Relaxed structures from a DFT study of AlHI adsorbed on Al-terminated Al3Ti(110)

They can include metastable forms and reference structures, such as a clean host or a free molecule. Learned potentials proposed many of the starting structures, and made any amorphous part.

A slab (Al67HITi18), relaxed in rev-vdW-DF2 with the first 48 atoms held:
87
Lattice="10.842 0 0 -2.7105 12.9145 0 0 0 25" pbc="T T F"
Al 1.355 2.152 6
Al 4.066 2.152 6
Al 6.776 2.152 6
Al 9.487 2.152 6
Al -1.355 6.457 6
Al 1.355 6.457 6
Al 4.066 6.457 6
Al 6.776 6.457 6
Al -1.355 10.762 6
Al 1.355 10.762 6
Al 4.066 10.762 6
Al 6.776 10.762 6
Al 0 0 7.355
Ti 2.711 0 7.355
Al 5.421 0 7.355
Ti 8.132 0 7.355
Ti 0 4.305 7.355
Al 2.71 4.305 7.355
Ti 5.421 4.305 7.355
Al 8.132 4.305 7.355
Al 0 8.61 7.355
Ti 2.711 8.61 7.355
Al 5.421 8.61 7.355
Ti 8.131 8.61 7.355
Al 1.355 2.152 8.71
Al 4.066 2.152 8.71
Al 6.776 2.152 8.71
Al 9.487 2.152 8.71
Al -1.355 6.457 8.71
Al 1.355 6.457 8.71
Al 4.066 6.457 8.71
Al 6.776 6.457 8.71
Al -1.355 10.762 8.71
Al 1.355 10.762 8.71
Al 4.066 10.762 8.71
Al 6.776 10.762 8.71
Ti 0 0 10.066
Al 2.711 0 10.066
Ti 5.421 0 10.066
Al 8.132 0 10.066
Al 0 4.305 10.066
Ti 2.71 4.305 10.066
Al 5.421 4.305 10.066
Ti 8.132 4.305 10.066
Ti 0 8.61 10.066
Al 2.711 8.61 10.066
Ti 5.421 8.61 10.066
Al 8.131 8.61 10.066
Al 1.353 2.153 11.408
Al 4.064 2.153 11.412
Al 6.776 2.153 11.41
Al 9.484 2.155 11.409
Al 4.068 6.446 11.388
Al -1.351 6.458 11.409
Al 1.356 6.458 11.408
Al 6.78 6.454 11.409
Al -1.356 10.767 11.388
Al 1.361 10.761 11.427
Al 4.072 10.757 11.395
Al 6.779 10.765 11.405
Ti 2.732 8.599 12.746
Ti 2.696 0.001 12.784
Ti 0.003 4.31 12.788
Ti 5.428 4.304 12.786
Ti 8.141 8.613 12.781
Ti 5.416 12.913 12.781
Al 5.447 8.597 12.915
Al 0.002 8.659 12.925
Al 10.83 0.015 12.958
Al 2.719 4.31 12.986
Al 8.137 4.306 12.972
Al 2.702 12.904 13.001
Al 4.108 6.449 14.033
Al 1.341 6.451 14.046
Al -1.404 10.775 14.031
Al 4.091 10.766 14.021
Al 4.064 2.149 14.067
Al 1.359 2.151 14.062
Al 6.771 2.154 14.063
Al 9.484 2.153 14.066
Al -1.349 6.473 14.062
Al 6.795 6.464 14.066
Al 6.766 10.755 14.06
Al 1.277 10.839 14.192
Al 2.495 8.793 15.331
H 1.377 10.111 15.812
I 3.482 8.035 17.54

A slab (Al67HITi18), relaxed in rev-vdW-DF2 with the first 48 atoms held:
87
Lattice="10.842 0 0 -2.7105 12.9145 0 0 0 25" pbc="T T F"
Al 1.355 2.152 6
Al 4.066 2.152 6
Al 6.776 2.152 6
Al 9.487 2.152 6
Al -1.355 6.457 6
Al 1.355 6.457 6
Al 4.066 6.457 6
Al 6.776 6.457 6
Al -1.355 10.762 6
Al 1.355 10.762 6
Al 4.066 10.762 6
Al 6.776 10.762 6
Al 0 0 7.355
Ti 2.711 0 7.355
Al 5.421 0 7.355
Ti 8.132 0 7.355
Ti 0 4.305 7.355
Al 2.71 4.305 7.355
Ti 5.421 4.305 7.355
Al 8.132 4.305 7.355
Al 0 8.61 7.355
Ti 2.711 8.61 7.355
Al 5.421 8.61 7.355
Ti 8.131 8.61 7.355
Al 1.355 2.152 8.71
Al 4.066 2.152 8.71
Al 6.776 2.152 8.71
Al 9.487 2.152 8.71
Al -1.355 6.457 8.71
Al 1.355 6.457 8.71
Al 4.066 6.457 8.71
Al 6.776 6.457 8.71
Al -1.355 10.762 8.71
Al 1.355 10.762 8.71
Al 4.066 10.762 8.71
Al 6.776 10.762 8.71
Ti 0 0 10.066
Al 2.711 0 10.066
Ti 5.421 0 10.066
Al 8.132 0 10.066
Al 0 4.305 10.066
Ti 2.71 4.305 10.066
Al 5.421 4.305 10.066
Ti 8.132 4.305 10.066
Ti 0 8.61 10.066
Al 2.711 8.61 10.066
Ti 5.421 8.61 10.066
Al 8.131 8.61 10.066
Al 4.072 2.147 11.395
Al 1.361 2.152 11.428
Al 6.779 2.156 11.405
Al 9.487 2.157 11.388
Al 1.352 6.457 11.412
Al 4.064 6.459 11.41
Al 6.772 6.459 11.409
Al 9.483 6.459 11.408
Al -1.355 10.762 11.408
Al 1.357 10.751 11.387
Al 4.069 10.758 11.409
Al 6.78 10.764 11.409
Ti 0.019 12.903 12.746
Ti 8.138 0.004 12.781
Ti -0.019 4.308 12.783
Ti 5.411 4.303 12.781
Ti 2.714 8.609 12.786
Ti 8.13 8.615 12.788
Al 0 0.051 12.926
Al 2.735 12.902 12.915
Al 2.697 4.295 13
Al 8.115 4.32 12.958
Al 0.005 8.615 12.985
Al 5.423 8.611 12.971
Al 4.085 2.157 14.02
Al 9.43 2.167 14.031
Al -1.375 10.757 14.046
Al 1.394 10.753 14.032
Al 6.76 2.145 14.059
Al 1.348 6.455 14.067
Al 4.056 6.459 14.063
Al 6.769 6.458 14.066
Al 9.486 6.456 14.062
Al 4.08 10.769 14.067
Al 6.779 10.778 14.062
Al 1.269 2.235 14.194
Al 2.484 0.187 15.331
H 1.369 1.513 15.813
I 0.75 12.347 17.545

A slab (Al67HITi18), relaxed in rev-vdW-DF2 with the first 48 atoms held:
87
Lattice="10.842 0 0 -2.7105 12.9145 0 0 0 25" pbc="T T F"
Al 1.355 2.152 6
Al 4.066 2.152 6
Al 6.776 2.152 6
Al 9.487 2.152 6
Al -1.355 6.457 6
Al 1.355 6.457 6
Al 4.066 6.457 6
Al 6.776 6.457 6
Al -1.355 10.762 6
Al 1.355 10.762 6
Al 4.066 10.762 6
Al 6.776 10.762 6
Al 0 0 7.355
Ti 2.711 0 7.355
Al 5.421 0 7.355
Ti 8.132 0 7.355
Ti 0 4.305 7.355
Al 2.71 4.305 7.355
Ti 5.421 4.305 7.355
Al 8.132 4.305 7.355
Al 0 8.61 7.355
Ti 2.711 8.61 7.355
Al 5.421 8.61 7.355
Ti 8.131 8.61 7.355
Al 1.355 2.152 8.71
Al 4.066 2.152 8.71
Al 6.776 2.152 8.71
Al 9.487 2.152 8.71
Al -1.355 6.457 8.71
Al 1.355 6.457 8.71
Al 4.066 6.457 8.71
Al 6.776 6.457 8.71
Al -1.355 10.762 8.71
Al 1.355 10.762 8.71
Al 4.066 10.762 8.71
Al 6.776 10.762 8.71
Ti 0 0 10.066
Al 2.711 0 10.066
Ti 5.421 0 10.066
Al 8.132 0 10.066
Al 0 4.305 10.066
Ti 2.71 4.305 10.066
Al 5.421 4.305 10.066
Ti 8.132 4.305 10.066
Ti 0 8.61 10.066
Al 2.711 8.61 10.066
Ti 5.421 8.61 10.066
Al 8.131 8.61 10.066
Al 9.482 2.149 11.419
Al 1.348 2.151 11.411
Al 4.063 2.153 11.408
Al 6.777 2.16 11.382
Al -1.354 6.457 11.409
Al 1.357 6.453 11.409
Al 4.065 6.458 11.406
Al 6.777 6.458 11.41
Al -1.356 10.762 11.382
Al 1.354 10.761 11.409
Al 4.062 10.767 11.397
Al 6.771 10.761 11.411
Ti -0.006 4.296 12.793
Ti 5.412 4.314 12.782
Ti 2.711 8.607 12.777
Ti 8.142 8.615 12.775
Ti -0.005 12.912 12.78
Ti 5.403 12.905 12.778
Al 5.396 0.011 12.927
Al 8.13 12.881 12.925
Al 2.701 4.305 12.971
Al 8.128 4.303 12.978
Al 0.007 8.592 12.962
Al 5.434 8.629 12.983
Al 6.717 2.204 14.01
Al 4.017 10.721 14.022
Al -1.325 10.751 14.025
Al 1.342 2.136 14.066
Al 4.039 2.146 14.065
Al 9.486 2.132 14.065
Al 1.352 6.455 14.066
Al 4.067 6.46 14.058
Al 6.781 6.468 14.064
Al 9.478 6.46 14.064
Al 6.819 10.743 14.15
Al 1.349 10.765 14.065
Al 5.131 12.88 15.424
H 6.895 0.483 16.614
I 6.902 11.331 16.895

A slab (Al67HITi18), relaxed in rev-vdW-DF2 with the first 48 atoms held:
87
Lattice="10.842 0 0 -2.7105 12.9145 0 0 0 25" pbc="T T F"
Al 1.355 2.152 6
Al 4.066 2.152 6
Al 6.776 2.152 6
Al 9.487 2.152 6
Al -1.355 6.457 6
Al 1.355 6.457 6
Al 4.066 6.457 6
Al 6.776 6.457 6
Al -1.355 10.762 6
Al 1.355 10.762 6
Al 4.066 10.762 6
Al 6.776 10.762 6
Al 0 0 7.355
Ti 2.711 0 7.355
Al 5.421 0 7.355
Ti 8.132 0 7.355
Ti 0 4.305 7.355
Al 2.71 4.305 7.355
Ti 5.421 4.305 7.355
Al 8.132 4.305 7.355
Al 0 8.61 7.355
Ti 2.711 8.61 7.355
Al 5.421 8.61 7.355
Ti 8.131 8.61 7.355
Al 1.355 2.152 8.71
Al 4.066 2.152 8.71
Al 6.776 2.152 8.71
Al 9.487 2.152 8.71
Al -1.355 6.457 8.71
Al 1.355 6.457 8.71
Al 4.066 6.457 8.71
Al 6.776 6.457 8.71
Al -1.355 10.762 8.71
Al 1.355 10.762 8.71
Al 4.066 10.762 8.71
Al 6.776 10.762 8.71
Ti 0 0 10.066
Al 2.711 0 10.066
Ti 5.421 0 10.066
Al 8.132 0 10.066
Al 0 4.305 10.066
Ti 2.71 4.305 10.066
Al 5.421 4.305 10.066
Ti 8.132 4.305 10.066
Ti 0 8.61 10.066
Al 2.711 8.61 10.066
Ti 5.421 8.61 10.066
Al 8.131 8.61 10.066
Al 1.354 2.153 11.409
Al 4.064 2.151 11.41
Al 6.777 2.152 11.406
Al 9.485 2.156 11.409
Al 4.064 6.45 11.383
Al -1.349 6.459 11.411
Al 1.36 6.46 11.419
Al 6.779 6.457 11.408
Al -1.355 10.762 11.383
Al 1.36 10.763 11.411
Al 4.07 10.757 11.398
Al 6.778 10.763 11.408
Ti 8.13 0.003 12.777
Ti 0.005 4.314 12.793
Ti 5.428 4.297 12.781
Ti 2.728 8.619 12.778
Ti 8.136 8.612 12.78
Ti -0.012 12.909 12.775
Al 0.001 8.643 12.925
Al 5.445 8.598 12.925
Al 10.833 0.017 12.961
Al 2.712 4.307 12.978
Al 8.139 4.305 12.971
Al 2.696 12.894 12.983
Al 4.123 6.407 14.011
Al -1.389 10.772 14.025
Al 4.111 10.803 14.024
Al 1.362 2.15 14.064
Al 4.059 2.141 14.064
Al 6.773 2.15 14.058
Al 9.488 2.155 14.066
Al -1.343 6.474 14.066
Al 1.354 6.479 14.066
Al 6.801 6.464 14.065
Al 6.78 10.759 14.065
Al 1.309 10.782 14.15
Al 2.984 8.642 15.426
H 3.939 8.13 16.613
I 1.222 10.198 16.896

A slab (Al67HITi18), relaxed in rev-vdW-DF2 with the first 48 atoms held:
87
Lattice="10.842 0 0 -2.7105 12.9145 0 0 0 25" pbc="T T F"
Al 1.355 2.152 6
Al 4.066 2.152 6
Al 6.776 2.152 6
Al 9.487 2.152 6
Al -1.355 6.457 6
Al 1.355 6.457 6
Al 4.066 6.457 6
Al 6.776 6.457 6
Al -1.355 10.762 6
Al 1.355 10.762 6
Al 4.066 10.762 6
Al 6.776 10.762 6
Al 0 0 7.355
Ti 2.711 0 7.355
Al 5.421 0 7.355
Ti 8.132 0 7.355
Ti 0 4.305 7.355
Al 2.71 4.305 7.355
Ti 5.421 4.305 7.355
Al 8.132 4.305 7.355
Al 0 8.61 7.355
Ti 2.711 8.61 7.355
Al 5.421 8.61 7.355
Ti 8.131 8.61 7.355
Al 1.355 2.152 8.71
Al 4.066 2.152 8.71
Al 6.776 2.152 8.71
Al 9.487 2.152 8.71
Al -1.355 6.457 8.71
Al 1.355 6.457 8.71
Al 4.066 6.457 8.71
Al 6.776 6.457 8.71
Al -1.355 10.762 8.71
Al 1.355 10.762 8.71
Al 4.066 10.762 8.71
Al 6.776 10.762 8.71
Ti 0 0 10.066
Al 2.711 0 10.066
Ti 5.421 0 10.066
Al 8.132 0 10.066
Al 0 4.305 10.066
Ti 2.71 4.305 10.066
Al 5.421 4.305 10.066
Ti 8.132 4.305 10.066
Ti 0 8.61 10.066
Al 2.711 8.61 10.066
Ti 5.421 8.61 10.066
Al 8.131 8.61 10.066
Al 1.358 2.156 11.41
Al 4.069 2.152 11.407
Al 6.778 2.15 11.405
Al 9.49 2.164 11.391
Al 1.354 6.455 11.411
Al 4.063 6.457 11.409
Al 6.774 6.457 11.41
Al 9.484 6.455 11.408
Al -1.352 10.759 11.404
Al 1.356 10.757 11.389
Al 4.071 10.763 11.428
Al 6.782 10.768 11.393
Ti 8.153 0.011 12.748
Ti 0.006 4.306 12.786
Ti 5.425 4.299 12.789
Ti 2.695 8.608 12.783
Ti 8.124 8.611 12.783
Ti 0.008 12.911 12.78
Al 0.026 0.015 12.916
Al 2.712 12.862 12.924
Al 2.717 4.306 12.973
Al 8.139 4.297 12.982
Al -0.014 8.593 12.957
Al 5.412 8.621 13.002
Al 6.764 2.155 14.044
Al 9.532 2.163 14.035
Al 1.304 10.747 14.032
Al 6.8 10.761 14.019
Al 1.373 2.147 14.069
Al 4.072 2.136 14.06
Al 1.356 6.459 14.065
Al 4.065 6.46 14.064
Al 6.773 6.454 14.064
Al 9.481 6.456 14.065
Al -1.366 10.771 14.057
Al 3.985 10.68 14.193
Al 5.201 12.728 15.333
H 4.083 11.409 15.812
I 8.88 0.571 17.551
